Relaxed crystal structures

YZrSiAsS2 (P4/nmm), relaxed in r2SCAN:
{"group": "P4/nmm", "origin": 2, "cell": {"a": 3.696, "c": 16.544}, "sites": [["As", "2a", 0.75, 0.25, 0], ["Si", "2b", 0.75, 0.25, 0.5], ["Y", "2c", 0.25, 0.25, 0.1462], ["S", "2c", 0.25, 0.25, 0.8023], ["S", "2c", 0.25, 0.25, 0.3207], ["Zr", "2c", 0.25, 0.25, 0.6318]]}

Y2NiSi3Se (Cmcm), relaxed in r2SCAN:
{"group": "Cmcm", "cell": {"a": 3.931, "b": 33.931, "c": 3.911}, "sites": [["Y", "4c", 0, 0.0498, 0.25], ["Y", "4c", 0, 0.3073, 0.25], ["Ni", "4c", 0, 0.4129, 0.25], ["Si", "4c", 0, 0.48, 0.25], ["Si", "4c", 0, 0.6219, 0.25], ["Si", "4c", 0, 0.8784, 0.25], ["Se", "4c", 0, 0.2173, 0.25]]}

Y3Ni2CuSi5Se (Pmmn), relaxed in r2SCAN:
{"group": "Pmmn", "origin": 2, "cell": {"a": 3.976, "b": 3.939, "c": 25.946}, "sites": [["Y", "2a", 0.25, 0.25, 0.0904], ["Y", "2b", 0.25, 0.75, 0.2226], ["Y", "2b", 0.25, 0.75, 0.5838], ["Ni", "2a", 0.25, 0.25, 0.9549], ["Ni", "2b", 0.25, 0.75, 0.729], ["Cu", "2b", 0.25, 0.75, 0.3659], ["Si", "2b", 0.25, 0.75, 0], ["Si", "2a", 0.25, 0.25, 0.8681], ["Si", "2b", 0.25, 0.75, 0.8166], ["Si", "2a", 0.25, 0.25, 0.3161], ["Si", "2a", 0.25, 0.25, 0.6834], ["Se", "2b", 0.25, 0.75, 0.4578]]}

Y3Ni2CuSi5S (Pmmn), relaxed in r2SCAN:
{"group": "Pmmn", "origin": 2, "cell": {"a": 3.94, "b": 3.919, "c": 25.682}, "sites": [["Y", "2a", 0.25, 0.25, 0.0924], ["Y", "2b", 0.25, 0.75, 0.2266], ["Y", "2b", 0.25, 0.75, 0.5734], ["Ni", "2a", 0.25, 0.25, 0.9534], ["Ni", "2b", 0.25, 0.75, 0.7247], ["Cu", "2b", 0.25, 0.75, 0.3726], ["Si", "2b", 0.25, 0.75, -0.0001], ["Si", "2a", 0.25, 0.25, 0.8655], ["Si", "2b", 0.25, 0.75, 0.8133], ["Si", "2a", 0.25, 0.25, 0.322], ["Si", "2a", 0.25, 0.25, 0.6779], ["S", "2b", 0.25, 0.75, 0.4605]]}

LaY2Ni2CuSi5S (Pmmn), relaxed in r2SCAN:
{"group": "Pmmn", "origin": 2, "cell": {"a": 4.022, "b": 3.988, "c": 25.644}, "sites": [["Y", "2a", 0.25, 0.25, 0.0905], ["Y", "2b", 0.25, 0.75, 0.2234], ["La", "2b", 0.25, 0.75, 0.5761], ["Ni", "2a", 0.25, 0.25, 0.9555], ["Ni", "2b", 0.25, 0.75, 0.7277], ["Cu", "2b", 0.25, 0.75, 0.3666], ["Si", "2b", 0.25, 0.75, -0.0002], ["Si", "2a", 0.25, 0.25, 0.8678], ["Si", "2b", 0.25, 0.75, 0.8162], ["Si", "2a", 0.25, 0.25, 0.3175], ["Si", "2a", 0.25, 0.25, 0.6822], ["S", "2b", 0.25, 0.75, 0.4566]]}

LaY2Ni2CuSi5Se (Pmmn), relaxed in r2SCAN:
{"group": "Pmmn", "origin": 2, "cell": {"a": 4.054, "b": 4.008, "c": 25.941}, "sites": [["Y", "2a", 0.25, 0.25, 0.0888], ["Y", "2b", 0.25, 0.75, 0.2201], ["La", "2b", 0.25, 0.75, 0.5852], ["Ni", "2a", 0.25, 0.25, 0.9566], ["Ni", "2b", 0.25, 0.75, 0.7317], ["Cu", "2b", 0.25, 0.75, 0.3604], ["Si", "2b", 0.25, 0.75, -0.0001], ["Si", "2a", 0.25, 0.25, 0.8701], ["Si", "2b", 0.25, 0.75, 0.819], ["Si", "2a", 0.25, 0.25, 0.3122], ["Si", "2a", 0.25, 0.25, 0.6874], ["Se", "2b", 0.25, 0.75, 0.455]]}

LaY2CoNiZnSi5S (Pmmn), relaxed in r2SCAN:
{"group": "Pmmn", "origin": 2, "cell": {"a": 4.063, "b": 4.015, "c": 25.573}, "sites": [["Y", "2a", 0.25, 0.25, 0.0897], ["Y", "2b", 0.25, 0.75, 0.2214], ["La", "2b", 0.25, 0.75, 0.581], ["Ni", "2a", 0.25, 0.25, 0.9562], ["Co", "2b", 0.25, 0.75, 0.7272], ["Zn", "2b", 0.25, 0.75, 0.3684], ["Si", "2b", 0.25, 0.75, 0], ["Si", "2a", 0.25, 0.25, 0.8684], ["Si", "2b", 0.25, 0.75, 0.8151], ["Si", "2a", 0.25, 0.25, 0.313], ["Si", "2a", 0.25, 0.25, 0.6867], ["S", "2b", 0.25, 0.75, 0.4587]]}

La4Y8Ni8Cu4Si20SeS3 (Fmm2), relaxed in r2SCAN:
{"group": "Fmm2", "cell": {"a": 8.061, "b": 7.992, "c": 51.394}, "sites": [["Y", "8c", 0, 0.2501, 0.045], ["Y", "8d", 0.25, 0, 0.4548], ["Y", "4a", 0, 0, 0.1112], ["Y", "4a", 0, 0, 0.611], ["Y", "8b", 0.25, 0.25, 0.3886], ["La", "4a", 0, 0, 0.29], ["La", "4a", 0, 0, 0.7879], ["La", "8b", 0.25, 0.25, 0.2106], ["Ni", "8c", 0, 0.25, 0.4778], ["Ni", "8d", 0.25, 0, 0.022], ["Ni", "4a", 0, 0, 0.3642], ["Ni", "4a", 0, 0, 0.8644], ["Ni", "8b", 0.25, 0.25, 0.1355], ["Cu", "4a", 0, 0, 0.1818], ["Cu", "4a", 0, 0, 0.6827], ["Cu", "8b", 0.25, 0.25, 0.3173], ["Si", "4a", 0, 0, -0.0001], ["Si", "4a", 0, 0, 0.4999], ["Si", "8b", 0.25, 0.25, -0.0001], ["Si", "8c", 0, 0.2499, 0.4341], ["Si", "8d", 0.2499, 0, 0.0657], ["Si", "4a", 0, 0, 0.4084], ["Si", "4a", 0, 0, 0.9085], ["Si", "8b", 0.25, 0.25, 0.0914], ["Si", "8c", 0, 0.2515, 0.1579], ["Si", "8d", 0.2508, 0, 0.3418], ["Si", "8c", 0, 0.2508, 0.3417], ["Si", "8d", 0.2514, 0, 0.1581], ["Se", "4a", 0, 0, 0.2294], ["S", "4a", 0, 0, 0.7276], ["S", "8b", 0.25, 0.25, 0.2723]]}

La4Y8Ni8Cu4Si20SeS3 (Pmm2), relaxed in r2SCAN:
{"group": "Pmm2", "cell": {"a": 8.059, "b": 3.994, "c": 25.713}, "sites": [["Y", "1b", 0, 0.5, 0.09], ["Y", "1d", 0.5, 0.5, 0.0899], ["Y", "2e", 0.25, 0, 0.9096], ["Y", "1a", 0, 0, 0.2223], ["Y", "1c", 0.5, 0, 0.2221], ["Y", "2f", 0.2501, 0.5, 0.7773], ["La", "1a", 0, 0, 0.5798], ["La", "1c", 0.5, 0, 0.5762], ["La", "2f", 0.2543, 0.5, 0.4212], ["Ni", "1b", 0, 0.5, 0.9555], ["Ni", "1d", 0.5, 0.5, 0.9557], ["Ni", "2e", 0.2499, 0, 0.044], ["Ni", "1a", 0, 0, 0.7282], ["Ni", "1c", 0.5, 0, 0.7289], ["Ni", "2f", 0.2503, 0.5, 0.2711], ["Cu", "1a", 0, 0, 0.3641], ["Cu", "1c", 0.5, 0, 0.3649], ["Cu", "2f", 0.252, 0.5, 0.6345], ["Si", "1a", 0, 0, 0.9995], ["Si", "1c", 0.5, 0, 0.9996], ["Si", "2f", 0.2498, 0.5, 1], ["Si", "1b", 0, 0.5, 0.8681], ["Si", "1d", 0.5, 0.5, 0.8683], ["Si", "2e", 0.25, 0, 0.1314], ["Si", "1a", 0, 0, 0.8165], ["Si", "1c", 0.5, 0, 0.8169], ["Si", "2f", 0.25, 0.5, 0.1829], ["Si", "1b", 0, 0.5, 0.3159], ["Si", "1d", 0.5, 0.5, 0.3159], ["Si", "2e", 0.251, 0, 0.6836], ["Si", "1b", 0, 0.5, 0.6831], ["Si", "1d", 0.5, 0.5, 0.6835], ["Si", "2e", 0.2504, 0, 0.3162], ["Se", "1a", 0, 0, 0.4585], ["S", "1c", 0.5, 0, 0.4553], ["S", "2f", 0.2504, 0.5, 0.5446]]}
